Relaxed structures: F-43m BAs(110) on R-3m AgInO2(01-12)

4 cells of BAs(110) on 3 of AgInO2(01-12), with [1-10] along [01-1-1]; the film is strained by +2.8% and −2.6% in the plane and −0.3% along its normal. The learned potential PET-MAD placed the film on the substrate, for up to three pairs of terminations. DFT then relaxed up to 6 Å on each side of the interface, with the rest of the substrate held and the rest of the film rigid, and the same atoms of each slab alone.

The interface (27 Ag, 56 As, 56 B, 27 In and 54 O atoms), relaxed in r2SCAN+rVV10:
220
Lattice="0 6.5816 0 -9.8264 0 0 0 0 60.48" pbc="T T F"
O -6.552 2.051 6.802
O -3.276 2.051 6.802
O -0.001 2.051 6.802
In -8.189 3.17 7.441
In -4.914 3.17 7.441
In -1.638 3.17 7.441
Ag -6.55 0.081 7.494
Ag -3.275 0.081 7.494
Ag 0.001 0.081 7.494
O -6.551 4.594 7.903
O -3.276 4.594 7.903
O 0 4.594 7.903
O -8.188 2.88 9.572
O -4.913 2.88 9.572
O -1.638 2.88 9.572
In -6.551 4.196 10.075
In -3.275 4.196 10.075
In 0 4.196 10.075
Ag -8.186 0.893 10.159
Ag -4.911 0.893 10.159
Ag -1.635 0.893 10.159
O -8.188 5.473 10.691
O -4.913 5.473 10.691
O -1.637 5.473 10.691
O -6.551 3.678 12.204
O -3.276 3.678 12.204
O 0 3.678 12.204
Ag -6.551 1.691 12.8
Ag -3.276 1.691 12.8
Ag 0 1.691 12.8
In -8.189 4.982 12.8
In -4.913 4.982 12.8
In -1.638 4.982 12.8
O -6.551 6.286 13.396
O -3.276 6.286 13.396
O 0 6.286 13.396
O -8.189 4.493 14.921
O -4.913 4.493 14.921
O -1.638 4.493 14.921
Ag -8.189 2.506 15.517
Ag -4.913 2.506 15.517
Ag -1.638 2.506 15.517
In -6.551 5.797 15.517
In -3.276 5.797 15.517
In 0 5.797 15.517
O -8.189 0.519 16.113
O -4.913 0.519 16.113
O -1.638 0.519 16.113
O -6.551 5.309 17.638
O -3.276 5.309 17.638
O 0 5.309 17.638
In -8.189 0.031 18.234
In -4.913 0.031 18.234
In -1.638 0.031 18.234
Ag -6.551 3.321 18.234
Ag -3.276 3.321 18.234
Ag 0 3.321 18.234
O -6.551 1.334 18.83
O -3.276 1.334 18.83
O 0 1.334 18.83
O -8.189 6.123 20.355
O -4.913 6.123 20.355
O -1.638 6.123 20.355
In -6.551 0.846 20.951
In -3.276 0.846 20.951
In 0 0.846 20.951
Ag -8.189 4.136 20.951
Ag -4.913 4.136 20.951
Ag -1.638 4.136 20.951
O -8.189 2.15 21.547
O -4.913 2.15 21.547
O -1.638 2.15 21.547
O -6.551 0.357 23.072
O -3.276 0.357 23.072
O 0 0.357 23.072
In -8.189 1.661 23.668
In -4.913 1.661 23.668
In -1.638 1.661 23.668
Ag -6.551 4.952 23.668
Ag -3.276 4.952 23.668
Ag 0 4.952 23.668
O -6.551 2.964 24.264
O -3.276 2.964 24.264
O 0 2.964 24.264
O -8.178 1.131 25.818
O -4.901 1.172 25.775
O -1.653 1.208 25.771
Ag -1.595 5.784 26.21
In -3.3 2.566 26.338
Ag -4.939 5.745 26.298
In -9.811 2.428 26.384
In -6.541 2.409 26.433
Ag -8.177 5.678 26.396
O -1.543 3.818 26.805
O -5.015 3.776 26.938
O -8.182 3.701 27.164
O -3.234 2.138 28.412
Ag -3.129 0.121 28.589
O -0.153 2.041 28.559
O -6.41 1.982 28.652
In -1.677 3.503 28.91
O -3.308 4.766 28.992
In -4.861 3.436 29.135
In -8.188 2.991 29.191
Ag -9.804 0.171 29.795
Ag -5.384 0.588 30.174
O -6.151 4.7 30.254
O -0.924 4.633 30.508
B -6.734 4.707 31.52
As -3.179 3.098 31.628
B -1.812 4.697 31.581
As -8.056 6.329 31.621
As -3.216 6.377 31.618
As -7.929 3.041 31.755
B -6.852 1.33 31.917
B -2.179 1.431 32.042
As -5.554 4.724 33.319
As -0.668 4.736 33.349
As -5.508 1.402 33.423
As -0.641 1.419 33.359
B -9.275 3.081 33.351
B -4.334 3.078 33.388
B -4.303 6.343 33.422
B -9.242 6.356 33.367
As -8.02 3.077 35.035
As -3.1 3.077 35.049
B -6.776 4.72 35.02
As -8.017 6.363 35.04
B -6.794 1.429 35.066
B -1.88 1.427 35.066
B -1.855 4.713 35.053
As -3.087 6.351 35.067
As -5.557 1.427 36.729
As -0.644 1.427 36.729
B -9.233 3.072 36.729
B -4.319 3.072 36.729
As -5.557 4.718 36.729
As -0.644 4.718 36.729
B -9.233 6.363 36.729
B -4.319 6.363 36.729
B -6.776 1.426 38.415
B -1.863 1.426 38.415
As -8.014 3.072 38.414
As -3.101 3.072 38.414
B -6.776 4.717 38.415
B -1.863 4.717 38.415
As -8.014 6.363 38.414
As -3.101 6.363 38.414
As -5.557 1.427 40.099
As -0.644 1.427 40.099
B -9.233 3.072 40.1
B -4.319 3.072 40.1
As -5.557 4.718 40.099
As -0.644 4.718 40.099
B -9.233 6.363 40.1
B -4.319 6.363 40.1
B -6.776 1.426 41.785
B -1.863 1.426 41.785
As -8.014 3.072 41.785
As -3.101 3.072 41.785
B -6.776 4.717 41.785
B -1.863 4.717 41.785
As -8.014 6.363 41.785
As -3.101 6.363 41.785
As -5.557 1.427 43.47
As -0.644 1.427 43.47
B -9.233 3.072 43.471
B -4.319 3.072 43.471
As -5.557 4.718 43.47
As -0.644 4.718 43.47
B -9.233 6.363 43.471
B -4.319 6.363 43.471
B -6.776 1.426 45.156
B -1.863 1.426 45.156
As -8.014 3.072 45.155
As -3.101 3.072 45.155
B -6.776 4.717 45.156
B -1.863 4.717 45.156
As -8.014 6.363 45.155
As -3.101 6.363 45.155
As -5.557 1.427 46.841
As -0.644 1.427 46.841
B -9.233 3.072 46.841
B -4.319 3.072 46.841
As -5.557 4.718 46.841
As -0.644 4.718 46.841
B -9.233 6.363 46.841
B -4.319 6.363 46.841
B -6.776 1.426 48.526
B -1.863 1.426 48.526
As -8.014 3.072 48.526
As -3.101 3.072 48.526
B -6.776 4.717 48.526
B -1.863 4.717 48.526
As -8.014 6.363 48.526
As -3.101 6.363 48.526
As -5.563 1.427 50.207
As -0.65 1.427 50.207
B -9.238 3.071 50.194
B -4.325 3.071 50.194
As -5.563 4.718 50.207
As -0.65 4.718 50.207
B -9.238 6.362 50.194
B -4.325 6.362 50.194
B -6.778 1.424 51.898
B -1.865 1.424 51.898
As -7.982 3.072 51.892
As -3.069 3.072 51.892
B -6.778 4.715 51.898
B -1.865 4.715 51.898
As -7.982 6.362 51.892
As -3.069 6.362 51.892
B -9.504 3.071 53.172
B -4.591 3.071 53.172
B -9.504 6.362 53.172
B -4.591 6.362 53.172
As -5.619 1.426 53.703
As -0.706 1.426 53.703
As -5.619 4.717 53.703
As -0.706 4.717 53.703

The strained slab of F-43m BAs(110) alone (56 As and 56 B atoms), relaxed in r2SCAN+rVV10:
112
Lattice="0 6.5816 0 -9.8264 0 0 0 0 35.84" pbc="T T F"
As -8.059 3.082 6.842
As -3.146 3.082 6.842
As -8.059 6.372 6.842
As -3.146 6.372 6.842
B -7.037 1.436 7.377
B -2.125 1.436 7.378
B -7.037 4.727 7.377
B -2.123 4.727 7.376
As -5.504 1.436 8.656
As -0.591 1.437 8.656
B -9.214 3.082 8.654
B -4.3 3.082 8.655
As -5.504 4.727 8.655
As -0.591 4.728 8.655
B -9.214 6.373 8.654
B -4.3 6.373 8.655
As -7.995 3.083 10.335
As -3.082 3.083 10.335
As -7.996 6.374 10.334
As -3.082 6.373 10.335
B -6.765 1.438 10.351
B -1.852 1.438 10.351
B -6.765 4.729 10.35
B -1.851 4.728 10.35
As -5.536 1.439 12.022
As -0.623 1.439 12.022
B -9.211 3.084 12.023
B -4.298 3.084 12.023
As -5.536 4.729 12.022
As -0.623 4.729 12.022
B -9.211 6.374 12.023
B -4.298 6.374 12.023
B -6.755 1.438 13.708
B -1.841 1.438 13.708
As -7.992 3.084 13.708
As -3.079 3.084 13.708
B -6.755 4.729 13.708
B -1.841 4.729 13.708
As -7.992 6.375 13.708
As -3.079 6.375 13.708
As -5.536 1.439 15.393
As -0.623 1.439 15.393
B -9.211 3.084 15.393
B -4.298 3.084 15.393
As -5.536 4.729 15.393
As -0.623 4.729 15.393
B -9.211 6.374 15.393
B -4.298 6.374 15.393
B -6.755 1.438 17.079
B -1.841 1.438 17.079
As -7.992 3.084 17.078
As -3.079 3.084 17.078
B -6.755 4.729 17.079
B -1.841 4.729 17.079
As -7.992 6.375 17.078
As -3.079 6.375 17.078
As -5.536 1.439 18.764
As -0.623 1.439 18.764
B -9.211 3.084 18.764
B -4.298 3.084 18.764
As -5.536 4.729 18.764
As -0.623 4.729 18.764
B -9.211 6.374 18.764
B -4.298 6.374 18.764
B -6.755 1.438 20.449
B -1.841 1.438 20.449
As -7.992 3.084 20.449
As -3.079 3.084 20.449
B -6.755 4.729 20.449
B -1.841 4.729 20.449
As -7.992 6.375 20.449
As -3.079 6.375 20.449
As -5.536 1.439 22.134
As -0.623 1.439 22.134
B -9.211 3.084 22.134
B -4.298 3.084 22.134
As -5.536 4.729 22.134
As -0.623 4.729 22.134
B -9.211 6.374 22.134
B -4.298 6.374 22.134
B -6.755 1.438 23.82
B -1.841 1.438 23.82
As -7.992 3.084 23.819
As -3.079 3.084 23.819
B -6.755 4.729 23.82
B -1.841 4.729 23.82
As -7.992 6.375 23.819
As -3.079 6.375 23.819
As -5.541 1.439 25.5
As -0.628 1.439 25.5
B -9.216 3.082 25.488
B -4.303 3.082 25.488
As -5.541 4.729 25.5
As -0.628 4.729 25.5
B -9.216 6.373 25.488
B -4.303 6.373 25.488
B -6.756 1.436 27.191
B -1.843 1.436 27.191
As -7.961 3.083 27.185
As -3.047 3.083 27.185
B -6.756 4.727 27.191
B -1.843 4.727 27.191
As -7.961 6.374 27.185
As -3.047 6.374 27.185
B -9.483 3.083 28.466
B -4.569 3.083 28.466
B -9.483 6.374 28.466
B -4.569 6.374 28.466
As -5.598 1.437 28.997
As -0.684 1.437 28.997
As -5.598 4.728 28.997
As -0.684 4.728 28.997
